Relaxed structures: I41/amd Mo2N(100) on R-3 MgTiO3(0001)

2 cells of Mo2N(100) on 3 of MgTiO3(0001), with [011] along [10-10]; the film is strained by +2.7% and −4.4% in the plane and +1.3% along its normal. The learned potential PET-MAD placed the film on the substrate, for up to three pairs of terminations. DFT then relaxed up to 6 Å on each side of the interface, with the rest of the substrate held and the rest of the film rigid, and the same atoms of each slab alone.

The interface (24 Mg, 48 Mo, 24 N, 72 O and 24 Ti atoms), relaxed in r2SCAN+rVV10:
192
Lattice="0 8.7375 0 -7.5669 -4.3688 0 0 0 43.2" pbc="T T F"
Mg -5.047 -0.001 6.717
Mg -0.003 -0.001 6.717
Mg -2.525 4.367 6.717
O -5.937 -1.639 7.048
O -3.183 0.048 7.046
O -6.02 1.589 7.045
O -0.976 1.589 7.045
O -3.414 2.729 7.048
O -5.705 4.417 7.046
O -0.661 4.417 7.046
O -3.498 5.957 7.045
O -0.892 7.098 7.048
Ti -2.526 -1.457 7.87
Ti -5.048 2.912 7.87
Ti -0.003 2.912 7.87
Ti -5.048 -2.913 8.379
Ti -2.525 1.456 8.379
Ti -0.003 5.825 8.379
O -6.719 -2.778 9.244
O -4.091 -1.531 9.243
O -6.847 -0.061 9.243
O -1.802 -0.061 9.243
O -4.197 1.591 9.244
O -6.613 2.838 9.243
O -1.569 2.838 9.243
O -4.325 4.308 9.243
O -1.675 5.959 9.244
Mg -5.045 0.001 10.194
Mg -0.001 0.001 10.194
Mg -2.523 4.369 10.194
Mg -2.523 -1.456 10.736
Mg -5.045 2.913 10.736
Mg 0 2.913 10.736
O -5.741 -1.374 11.66
O -3.506 0.084 11.66
O -5.886 1.29 11.66
O -0.842 1.29 11.66
O -3.219 2.995 11.66
O -6.029 4.453 11.66
O -0.984 4.453 11.66
O -3.364 5.659 11.66
O -0.697 7.363 11.66
Ti -5.045 -2.913 12.462
Ti -2.522 1.456 12.462
Ti 0 5.825 12.462
Ti -5.045 0 13.076
Ti 0 0 13.076
Ti -2.522 4.369 13.076
O -6.583 -2.996 13.878
O -4.348 -1.538 13.878
O -6.725 0.166 13.878
O -1.681 0.166 13.878
O -4.061 1.372 13.878
O -6.87 2.83 13.878
O -1.826 2.83 13.878
O -4.203 4.535 13.878
O -1.538 5.741 13.878
Mg -2.522 -1.456 14.774
Mg -5.045 2.913 14.774
Mg 0 2.913 14.774
Mg -5.045 -2.913 15.366
Mg -2.522 1.456 15.366
Mg 0 5.825 15.366
O -6.029 -1.372 16.262
O -3.364 -0.166 16.262
O -5.741 1.538 16.262
O -0.697 1.538 16.262
O -3.506 2.996 16.262
O -5.886 4.203 16.262
O -0.842 4.203 16.262
O -3.219 5.907 16.262
O -0.984 7.365 16.262
Ti -5.045 0 17.064
Ti 0 0 17.064
Ti -2.522 4.369 17.064
Ti -2.522 -1.456 17.677
Ti -5.045 2.913 17.677
Ti 0 2.913 17.677
O -6.87 -2.995 18.48
O -4.203 -1.29 18.48
O -6.583 -0.084 18.48
O -1.538 -0.084 18.48
O -4.348 1.374 18.48
O -6.725 3.078 18.48
O -1.681 3.078 18.48
O -4.061 4.285 18.48
O -1.826 5.743 18.48
Mg -5.071 -2.928 19.381
Mg -7.556 1.463 19.378
Mg -2.527 1.459 19.368
Mg -5.027 -0.001 19.945
Mg -0.001 0.003 19.948
Mg -2.504 4.367 19.957
O -0.979 1.578 20.764
O -0.665 4.489 20.833
O -5.824 -1.616 20.854
O -3.247 0.065 20.926
O -5.949 1.494 20.946
O -3.405 2.771 20.875
O -5.761 4.396 20.912
O -0.796 7.138 20.919
O -3.359 5.755 21.211
Ti -0.034 2.89 21.722
Ti -2.439 -1.356 21.843
Ti -5.018 2.923 21.793
Ti -2.424 1.52 22.226
Ti 0 5.722 22.233
Ti -5.122 -2.772 22.289
O -6.846 -2.809 22.921
O -1.639 0.008 22.942
O -1.635 3.037 22.876
O -6.971 -0.186 23.134
O -4.152 -1.456 23.217
O -6.377 2.417 23.225
Mg -2.727 4.646 23.189
O -1.518 6.19 23.235
O -3.926 1.738 23.254
O -4.668 4.382 23.253
Mg -5.122 0.255 23.448
Mg -7.326 4.117 23.406
N -6.183 -2.327 25.538
N -7.163 3.701 25.458
N -3.203 5.595 25.457
Mo -4.239 -1.301 25.637
Mo -7.152 -0.494 25.575
N -2.422 -0.146 25.557
Mo -3.493 1.639 25.562
Mo -5.063 4.595 25.601
Mo -1.382 6.721 25.599
Mo -0.606 1.166 25.694
Mo -6.122 1.935 25.665
Mo -2.151 3.849 25.824
Mo -6.017 -2.507 27.638
Mo -2.318 -0.397 27.629
Mo -7.158 3.772 27.611
N -7.074 -0.745 27.711
N -3.317 1.397 27.712
N -6.122 1.978 27.719
Mo -4.355 3.189 27.721
Mo -0.529 5.432 27.714
Mo -3.366 5.875 27.655
Mo -5.103 0.173 27.753
Mo -1.298 2.289 27.828
N -2.304 4.129 27.807
Mo -4.31 -1.203 29.837
N -7.098 3.586 29.806
N -3.313 5.771 29.822
N -6.086 -2.402 29.85
Mo -7.126 -0.658 29.875
N -2.303 -0.222 29.857
Mo -0.525 0.985 29.92
Mo -3.372 1.506 29.872
Mo -6.078 1.837 29.891
Mo -2.3 4.01 29.896
Mo -5.124 4.551 29.873
Mo -1.34 6.73 29.883
Mo -6.051 -2.55 31.989
Mo -2.268 -0.366 31.989
Mo -5.108 0.185 31.985
Mo -1.325 2.369 31.985
Mo -4.301 3.161 31.983
Mo -7.137 3.713 31.989
Mo -0.517 5.346 31.983
Mo -3.353 5.897 31.989
N -7.082 -0.788 32.082
N -3.298 1.396 32.082
N -6.132 1.94 32.083
N -2.349 4.124 32.083
N -6.103 -2.464 34.106
Mo -4.356 -1.122 34.103
N -2.32 -0.28 34.106
Mo -0.572 1.063 34.103
N -7.093 3.62 34.105
Mo -5.056 4.459 34.105
N -3.309 5.804 34.105
Mo -1.273 6.643 34.105
Mo -7.134 -0.678 34.273
Mo -3.351 1.507 34.273
Mo -6.066 1.829 34.278
Mo -2.283 4.013 34.278
Mo -6.028 -2.595 36.106
Mo -2.244 -0.411 36.106
Mo -7.164 3.749 36.107
Mo -3.38 5.933 36.107
Mo -5.153 0.263 36.247
Mo -1.369 2.448 36.247
Mo -4.254 3.071 36.246
Mo -0.47 5.255 36.246
N -6.996 -0.915 36.531
N -3.212 1.269 36.531
N -6.201 2.062 36.535
N -2.418 4.247 36.535

The strained slab of I41/amd Mo2N(100) alone (48 Mo and 24 N atoms), relaxed in r2SCAN+rVV10:
72
Lattice="0 8.7375 0 -7.5669 -4.3688 0 0 0 25.6" pbc="T T F"
N -6.169 -2.333 7.261
N -2.385 -0.149 7.261
N -7.022 3.481 7.261
N -3.239 5.665 7.261
Mo -4.244 -1.289 7.503
Mo -0.46 0.896 7.503
Mo -5.158 4.624 7.503
Mo -1.375 6.808 7.503
Mo -7.176 -0.618 7.569
Mo -3.392 1.566 7.569
Mo -6.008 1.77 7.569
Mo -2.225 3.954 7.569
Mo -6.049 -2.557 9.529
Mo -2.266 -0.373 9.529
Mo -7.142 3.705 9.53
Mo -3.358 5.89 9.53
N -7.082 -0.788 9.575
Mo -5.08 0.105 9.622
N -3.299 1.396 9.575
N -6.102 1.94 9.574
Mo -1.296 2.29 9.622
Mo -4.325 3.23 9.621
N -2.319 4.125 9.574
Mo -0.542 5.414 9.621
N -6.094 -2.427 11.677
N -2.311 -0.243 11.677
N -7.095 3.578 11.676
Mo -5.099 4.532 11.75
N -3.311 5.762 11.676
Mo -1.316 6.716 11.75
Mo -4.304 -1.195 11.752
Mo -7.129 -0.678 11.755
Mo -0.521 0.989 11.752
Mo -3.345 1.506 11.754
Mo -6.06 1.829 11.755
Mo -2.276 4.014 11.755
Mo -6.046 -2.554 13.85
Mo -2.263 -0.369 13.85
Mo -5.103 0.181 13.846
Mo -1.32 2.365 13.846
Mo -4.296 3.157 13.844
Mo -7.132 3.709 13.85
Mo -0.512 5.342 13.844
Mo -3.348 5.893 13.85
N -7.077 -0.792 13.942
N -3.293 1.392 13.942
N -6.128 1.936 13.943
N -2.344 4.12 13.943
N -6.099 -2.468 15.966
Mo -4.351 -1.125 15.964
N -2.315 -0.284 15.966
Mo -0.567 1.059 15.964
N -7.088 3.616 15.966
Mo -5.051 4.455 15.965
N -3.305 5.8 15.966
Mo -1.268 6.639 15.965
Mo -7.129 -0.682 16.134
Mo -3.346 1.503 16.134
Mo -6.061 1.825 16.138
Mo -2.278 4.009 16.138
Mo -6.023 -2.599 17.967
Mo -2.239 -0.415 17.967
Mo -7.159 3.745 17.967
Mo -3.375 5.929 17.967
Mo -5.148 0.259 18.107
Mo -1.365 2.444 18.107
Mo -4.249 3.067 18.106
Mo -0.465 5.252 18.106
N -6.991 -0.919 18.391
N -3.207 1.265 18.391
N -6.197 2.058 18.396
N -2.413 4.243 18.396
